Relaxed surfaces of HfSe2 (Fd-3m)

Miller indices refer to the conventional cell with roughly a = 10.8 Å. A slab's termination, or an adsorbate's site, needn't be the most stable one. Unless it was free, the lattice is the bulk crystal's, which may come from another functional.

A (100) slab with H added as an adsorbate (1 H, 8 Hf and 16 Se atoms), relaxed in r2SCAN with the first 12 atoms held:
25
Lattice="7.6148 0 0 0 7.6148 0 0 0 23.1052" pbc="T T F"
Se 0.097 0 6.075
Se 3.711 0 6.075
Se 0.117 3.807 6.272
Se 3.691 3.807 6.272
Hf 1.904 1.752 6.542
Hf 1.904 5.862 6.542
Hf 3.869 3.807 8.911
Hf 7.553 3.807 8.911
Se 5.711 1.906 8.975
Se 5.711 5.709 8.975
Se 1.904 1.935 9.083
Se 1.904 5.68 9.083
Se 3.815 0.001 11.556
Se 7.607 0.001 11.556
Hf 5.711 1.979 11.604
Hf 5.711 5.632 11.617
Se 3.82 3.806 11.66
Se 7.604 3.807 11.66
H 1.896 4.663 14.027
Hf 3.812 0.03 14.058
Hf 7.611 0.029 14.059
Se 5.712 1.825 14.361
Se 5.711 5.802 14.37
Se 1.904 1.566 14.874
Se 1.902 5.854 14.9

A (100) slab with H added as an adsorbate (1 H, 8 Hf and 16 Se atoms), relaxed in r2SCAN with the first 12 atoms held:
25
Lattice="7.6148 0 0 0 7.6148 0 0 0 23.1052" pbc="T T F"
Se 0.097 0 6.075
Se 3.711 0 6.075
Se 0.117 3.807 6.272
Se 3.691 3.807 6.272
Hf 1.904 1.752 6.542
Hf 1.904 5.862 6.542
Hf 3.869 3.807 8.911
Hf 7.553 3.807 8.911
Se 5.711 1.906 8.975
Se 5.711 5.709 8.975
Se 1.904 1.935 9.083
Se 1.904 5.68 9.083
Se 3.816 0 11.548
Se 7.606 0 11.547
Hf 5.711 1.977 11.614
Hf 5.712 5.624 11.617
Se 3.823 3.804 11.659
Se 7.6 3.804 11.658
Hf 0.015 0.02 14.049
Hf 3.797 0.019 14.051
Se 5.714 1.81 14.354
Se 1.907 5.585 14.365
Se 5.715 5.814 14.391
Se 1.906 1.514 14.952
H 1.899 5.772 15.825

A (100) slab (8 Hf and 16 Se atoms), relaxed in r2SCAN with the first 12 atoms held:
24
Lattice="7.6148 0 0 0 7.6148 0 0 0 23.1052" pbc="T T F"
Se 0.097 0 6.075
Se 3.711 0 6.075
Se 0.117 3.807 6.272
Se 3.691 3.807 6.272
Hf 1.904 1.752 6.542
Hf 1.904 5.862 6.542
Hf 3.869 3.807 8.911
Hf 7.553 3.807 8.911
Se 5.711 1.906 8.975
Se 5.711 5.709 8.975
Se 1.904 1.935 9.083
Se 1.904 5.68 9.083
Se 3.837 0.001 11.523
Se 7.585 0.001 11.522
Se 3.81 3.808 11.63
Se 7.612 3.808 11.63
Hf 5.711 1.965 11.695
Hf 5.711 5.651 11.693
Hf 0.15 -0.001 14.066
Hf 3.657 -0.001 14.066
Se 5.711 1.789 14.333
Se 5.711 5.826 14.333
Se 1.903 1.805 14.535
Se 1.903 5.806 14.521
